Relaxed structures: R-3m Sb(0001) on I-42m Cu2CdSnTe4(101)

8 cells of Sb(0001) on 3 of Cu2CdSnTe4(101), with [10-10] along [11-1]; the film is strained by +1.1% and −1.8% in the plane and +0.5% along its normal. The learned potential PET-MAD placed the film on the substrate, for up to three pairs of terminations. DFT then relaxed up to 6 Å on each side of the interface, with the rest of the substrate held and the rest of the film rigid, and the same atoms of each slab alone.

The interface (Cd12Cu24Sb64Sn12Te48), relaxed in r2SCAN+rVV10:
160
Lattice="-3.1068 6.9127 0 -15.5341 -6.9127 0 0 0 50.4" pbc="T T F"
Te -16.591 0.391 7.118
Te -10.377 0.391 7.118
Te -4.164 0.392 7.118
Cu -12.146 -1.012 7.984
Cu -5.933 -1.012 7.984
Cu -2.826 5.901 7.984
Cd -14.93 -4.82 8.678
Cd -11.823 2.093 8.678
Cd -5.61 2.093 8.678
Te -14.12 -2.07 8.986
Te -7.907 -2.07 8.986
Te -4.8 4.843 8.986
Cu -15.758 -0.042 9.512
Cu -9.545 -0.042 9.512
Cu -3.331 -0.042 9.512
Te -14.024 1.739 10.418
Te -7.81 1.739 10.418
Te -1.597 1.739 10.418
Sn -12.402 -2.861 11.038
Sn -9.295 4.052 11.038
Sn -3.082 4.052 11.038
Te -17.108 -0.603 11.639
Te -10.894 -0.603 11.639
Te -4.681 -0.602 11.639
Cu -15.534 -5.62 12.421
Cu -12.427 1.293 12.421
Cu -6.214 1.293 12.421
Te -13.968 -3.736 13.198
Te -10.861 3.177 13.198
Te -4.648 3.177 13.198
Cd -15.534 -1.465 13.809
Cd -9.32 -1.465 13.809
Cd -6.214 5.447 13.809
Te -13.968 0.805 14.42
Te -7.754 0.805 14.42
Te -1.541 0.805 14.42
Cu -12.427 -4.223 15.197
Cu -9.32 2.689 15.197
Cu -3.107 2.689 15.197
Te -17.1 -2.328 15.996
Te -10.886 -2.328 15.996
Te -7.78 4.585 15.996
Sn -12.427 -0.069 16.585
Sn -6.214 -0.069 16.585
Sn -3.107 6.844 16.585
Te -13.993 -4.722 17.173
Te -10.886 2.19 17.173
Te -4.673 2.19 17.173
Cu -15.534 -2.827 17.972
Cu -9.32 -2.827 17.972
Cu -6.214 4.086 17.972
Te -13.968 -0.943 18.749
Te -7.754 -0.943 18.749
Te -4.648 5.97 18.749
Cd -15.534 1.327 19.36
Cd -9.32 1.327 19.36
Cd -3.107 1.327 19.36
Te -17.075 -3.315 19.971
Te -10.861 -3.315 19.971
Te -7.754 3.598 19.971
Cu -12.427 -1.431 20.748
Cu -6.214 -1.431 20.748
Cu -3.107 5.482 20.748
Te -17.1 0.465 21.547
Te -10.886 0.465 21.547
Te -4.673 0.465 21.547
Sn -15.534 -4.189 22.135
Sn -12.427 2.724 22.135
Sn -6.214 2.724 22.135
Te -13.993 -1.93 22.724
Te -7.78 -1.93 22.724
Te -4.673 4.983 22.724
Cu -15.483 0.016 23.472
Cu -9.278 0.009 23.499
Cu -3.079 -0.025 23.494
Te -13.993 1.915 24.319
Te -7.714 1.857 24.335
Te -1.576 1.896 24.282
Cd -12.431 -2.691 24.934
Cd -9.39 4.103 24.998
Cd -3.218 4.127 24.976
Te -17.108 -0.528 25.393
Te -4.514 -0.678 25.506
Te -10.871 -0.429 25.473
Cu -15.38 -5.404 26.138
Cu -6.019 1.26 26.212
Cu -12.439 1.432 26.347
Te -13.959 -3.525 27.117
Te -4.502 3.072 27.198
Te -10.94 3.345 27.223
Sn -15.86 -1.47 27.757
Sn -9.533 -1.353 27.781
Sn -6.325 5.199 27.864
Te -14.342 0.994 28.03
Te -0.98 0.212 28.096
Te -7.703 0.851 28.107
Sb -6.636 -1.298 30.236
Sb -2.349 4.672 30.191
Sb -14.39 -4.866 30.328
Sb -10.114 1.229 30.316
Sb -10.443 -3.123 30.358
Sb -6.319 2.99 30.386
Sb -13.922 -0.457 30.532
Sb -2.691 0.41 30.459
Sb -9.063 -1.051 31.845
Sb -16.523 -0.256 31.83
Sb -12.881 -2.957 31.9
Sb -5.363 0.685 31.894
Sb -1.264 2.481 31.894
Sb -8.756 3.247 31.889
Sb -4.805 4.983 31.904
Sb -12.504 1.552 32.015
Sb -7.609 0.996 34.148
Sb -11.893 -5.042 34.17
Sb -8.007 -3.328 34.213
Sb -15.395 -2.469 34.208
Sb -4.112 -1.615 34.179
Sb -11.522 -0.717 34.197
Sb -0.261 0.13 34.193
Sb -3.739 2.72 34.205
Sb -14.367 -4.766 35.721
Sb -10.483 -3.038 35.721
Sb -6.6 -1.31 35.721
Sb -13.978 -0.446 35.721
Sb -2.716 0.418 35.721
Sb -10.095 1.282 35.721
Sb -6.211 3.01 35.721
Sb -2.328 4.739 35.721
Sb -12.938 -2.76 37.991
Sb -9.054 -1.032 37.991
Sb -16.433 -0.168 37.991
Sb -5.171 0.696 37.991
Sb -12.549 1.56 37.991
Sb -1.287 2.425 37.991
Sb -8.666 3.289 37.991
Sb -4.782 5.017 37.991
Sb -11.909 -5.046 39.49
Sb -8.026 -3.318 39.49
Sb -15.405 -2.454 39.49
Sb -4.142 -1.589 39.49
Sb -11.521 -0.725 39.49
Sb -0.259 0.139 39.49
Sb -7.638 1.003 39.49
Sb -3.754 2.731 39.49
Sb -14.38 -4.715 41.827
Sb -10.496 -2.987 41.827
Sb -6.613 -1.258 41.827
Sb -13.992 -0.394 41.827
Sb -2.729 0.47 41.827
Sb -10.108 1.334 41.827
Sb -6.225 3.062 41.827
Sb -2.341 4.79 41.827
Sb -12.962 -2.677 43.337
Sb -9.078 -0.948 43.337
Sb -16.457 -0.084 43.337
Sb -5.195 0.78 43.337
Sb -12.573 1.644 43.337
Sb -1.311 2.508 43.337
Sb -8.69 3.372 43.337
Sb -4.806 5.1 43.337

The strained slab of R-3m Sb(0001) alone (Sb64), relaxed in r2SCAN+rVV10:
64
Lattice="-3.1068 6.9127 0 -15.5341 -6.9127 0 0 0 26.88" pbc="T T F"
Sb -14.397 -4.824 6.954
Sb -10.513 -3.095 6.952
Sb -6.631 -1.368 6.952
Sb -14.008 -0.503 6.953
Sb -2.748 0.361 6.954
Sb -10.126 1.225 6.952
Sb -6.243 2.953 6.953
Sb -2.359 4.681 6.955
Sb -12.973 -2.801 8.477
Sb -9.091 -1.072 8.477
Sb -16.468 -0.209 8.477
Sb -5.208 0.655 8.477
Sb -12.585 1.52 8.477
Sb -1.323 2.383 8.477
Sb -8.703 3.248 8.477
Sb -4.819 4.975 8.477
Sb -11.955 -5.056 10.793
Sb -8.072 -3.328 10.793
Sb -15.45 -2.464 10.793
Sb -4.188 -1.6 10.793
Sb -11.566 -0.736 10.793
Sb -0.304 0.128 10.793
Sb -7.683 0.992 10.793
Sb -3.8 2.72 10.793
Sb -14.416 -4.758 12.307
Sb -10.533 -3.03 12.307
Sb -6.649 -1.302 12.307
Sb -14.028 -0.438 12.307
Sb -2.766 0.426 12.307
Sb -10.145 1.29 12.307
Sb -6.261 3.018 12.307
Sb -2.377 4.747 12.307
Sb -12.987 -2.752 14.577
Sb -9.104 -1.024 14.577
Sb -16.483 -0.16 14.577
Sb -5.22 0.704 14.577
Sb -12.599 1.568 14.577
Sb -1.337 2.433 14.577
Sb -8.715 3.297 14.577
Sb -4.832 5.025 14.577
Sb -11.959 -5.038 16.076
Sb -8.075 -3.309 16.076
Sb -15.454 -2.445 16.076
Sb -4.192 -1.581 16.076
Sb -11.571 -0.717 16.076
Sb -0.308 0.147 16.076
Sb -7.687 1.011 16.076
Sb -3.804 2.739 16.076
Sb -14.43 -4.707 18.413
Sb -10.546 -2.979 18.413
Sb -6.663 -1.25 18.413
Sb -14.041 -0.386 18.413
Sb -2.779 0.478 18.413
Sb -10.158 1.342 18.413
Sb -6.274 3.07 18.413
Sb -2.391 4.798 18.413
Sb -13.011 -2.668 19.923
Sb -9.128 -0.94 19.923
Sb -16.506 -0.076 19.923
Sb -5.244 0.788 19.923
Sb -12.623 1.652 19.923
Sb -1.361 2.516 19.923
Sb -8.739 3.38 19.923
Sb -4.856 5.108 19.923

The interface (Cd12Cu24Sb64Sn12Te48), relaxed in r2SCAN+rVV10:
160
Lattice="-3.1068 6.9127 0 -15.5341 -6.9127 0 0 0 50.4" pbc="T T F"
Te -14.167 1.602 7.21
Te -7.953 1.602 7.21
Te -1.739 1.602 7.21
Te -16.925 -0.625 8.035
Te -10.712 -0.625 8.035
Te -4.498 -0.625 8.035
Sn -12.024 -3.057 8.275
Sn -8.917 3.855 8.275
Sn -2.703 3.856 8.275
Cu -15.467 -5.799 9.032
Cu -12.36 1.114 9.032
Cu -6.146 1.114 9.032
Te -14.102 -3.772 9.939
Te -10.995 3.14 9.939
Te -4.781 3.14 9.939
Cd -15.598 -1.401 10.44
Cd -9.384 -1.401 10.44
Cd -3.17 -1.401 10.44
Te -13.925 0.783 11.079
Te -7.711 0.783 11.079
Te -1.497 0.783 11.079
Cu -12.417 -4.242 11.853
Cu -9.31 2.671 11.853
Cu -3.096 2.671 11.853
Te -17.1 -2.328 12.677
Te -10.886 -2.328 12.677
Te -7.78 4.585 12.677
Sn -12.427 -0.069 13.265
Sn -6.214 -0.069 13.265
Sn -3.107 6.844 13.265
Te -13.993 -4.722 13.853
Te -10.886 2.19 13.853
Te -4.673 2.19 13.853
Cu -15.534 -2.827 14.653
Cu -9.32 -2.827 14.653
Cu -6.214 4.086 14.653
Te -13.968 -0.943 15.43
Te -7.754 -0.943 15.43
Te -4.648 5.97 15.43
Cd -15.534 1.327 16.04
Cd -9.32 1.327 16.04
Cd -3.107 1.327 16.04
Te -17.075 -3.315 16.651
Te -10.861 -3.315 16.651
Te -7.754 3.598 16.651
Cu -12.427 -1.431 17.428
Cu -6.214 -1.431 17.428
Cu -3.107 5.482 17.428
Te -17.1 0.465 18.227
Te -10.886 0.465 18.227
Te -4.673 0.465 18.227
Sn -15.534 -4.189 18.816
Sn -12.427 2.724 18.816
Sn -6.214 2.724 18.816
Te -13.993 -1.93 19.404
Te -7.78 -1.93 19.404
Te -4.673 4.983 19.404
Cu -15.534 -0.034 20.203
Cu -9.32 -0.034 20.203
Cu -3.107 -0.034 20.203
Te -13.968 1.85 20.98
Te -7.754 1.85 20.98
Te -1.541 1.85 20.98
Cd -12.427 -2.793 21.591
Cd -9.32 4.12 21.591
Cd -3.107 4.12 21.591
Te -17.075 -0.522 22.202
Te -10.861 -0.522 22.202
Te -4.648 -0.522 22.202
Cu -15.534 -5.551 22.979
Cu -12.427 1.362 22.979
Cu -6.214 1.362 22.979
Te -10.936 3.27 23.697
Te -4.766 3.335 23.728
Te -13.963 -3.695 23.773
Sn -9.297 -1.369 24.349
Sn -15.535 -1.442 24.366
Sn -3.203 -1.321 24.444
Te -7.81 0.933 24.884
Te -13.91 0.744 25.02
Te -1.607 0.919 25.027
Cu -9.42 2.798 25.642
Cu -12.345 -4.229 25.671
Cu -3.194 2.831 25.658
Te -5.109 -1.998 26.425
Te -17.251 -2.159 26.489
Te -10.683 -2.477 26.553
Cd -12.065 -0.034 27.005
Cd -15.458 -6.636 27.224
Cd -6.553 0.357 27.355
Te -4.796 2.52 27.637
Te -13.692 -4.601 27.8
Te -10.163 1.74 27.833
Cu -8.741 -3.323 27.908
Cu -15.434 -2.869 28.008
Cu -6.461 4.295 28.065
Sb -11.563 -4.806 30.208
Sb -7.367 1.14 30.162
Sb -15.551 -6.612 30.336
Sb -7.92 -2.959 30.333
Sb -3.728 -1.362 30.271
Sb -11.331 -0.467 30.341
Sb -3.367 2.996 30.3
Sb -15.134 -2.225 30.422
Sb -8.424 3.554 31.615
Sb -4.888 0.969 31.717
Sb -12.631 -2.581 31.83
Sb -16.132 0.143 31.784
Sb -16.466 -4.317 31.933
Sb -8.845 -0.678 31.862
Sb -12.277 1.804 31.905
Sb -4.483 5.207 31.915
Sb -14.091 -4.581 34.096
Sb -10.186 -2.861 34.148
Sb -17.561 -1.993 34.142
Sb -6.306 -1.142 34.115
Sb -13.679 -0.257 34.133
Sb -2.407 0.577 34.119
Sb -9.807 1.467 34.109
Sb -5.914 3.168 34.12
Sb -15.486 -6.617 35.646
Sb -11.603 -4.888 35.646
Sb -7.719 -3.16 35.646
Sb -15.098 -2.296 35.646
Sb -3.836 -1.432 35.646
Sb -11.214 -0.568 35.646
Sb -7.331 1.16 35.646
Sb -3.447 2.888 35.646
Sb -16.527 -4.303 37.916
Sb -12.643 -2.574 37.916
Sb -8.76 -0.846 37.916
Sb -16.139 0.018 37.916
Sb -4.876 0.882 37.916
Sb -12.255 1.746 37.916
Sb -8.371 3.474 37.916
Sb -4.488 5.202 37.916
Sb -14.06 -4.609 39.415
Sb -10.176 -2.881 39.415
Sb -17.555 -2.017 39.415
Sb -6.293 -1.153 39.415
Sb -13.672 -0.289 39.415
Sb -2.409 0.576 39.415
Sb -9.788 1.44 39.415
Sb -5.905 3.168 39.415
Sb -15.473 -6.668 41.752
Sb -11.589 -4.94 41.752
Sb -7.706 -3.212 41.752
Sb -15.085 -2.348 41.752
Sb -3.822 -1.484 41.752
Sb -11.201 -0.62 41.752
Sb -7.317 1.109 41.752
Sb -3.434 2.837 41.752
Sb -16.503 -4.386 43.262
Sb -12.619 -2.658 43.262
Sb -8.736 -0.93 43.262
Sb -16.114 -0.066 43.262
Sb -4.852 0.798 43.262
Sb -12.231 1.663 43.262
Sb -8.348 3.391 43.262
Sb -4.464 5.119 43.262
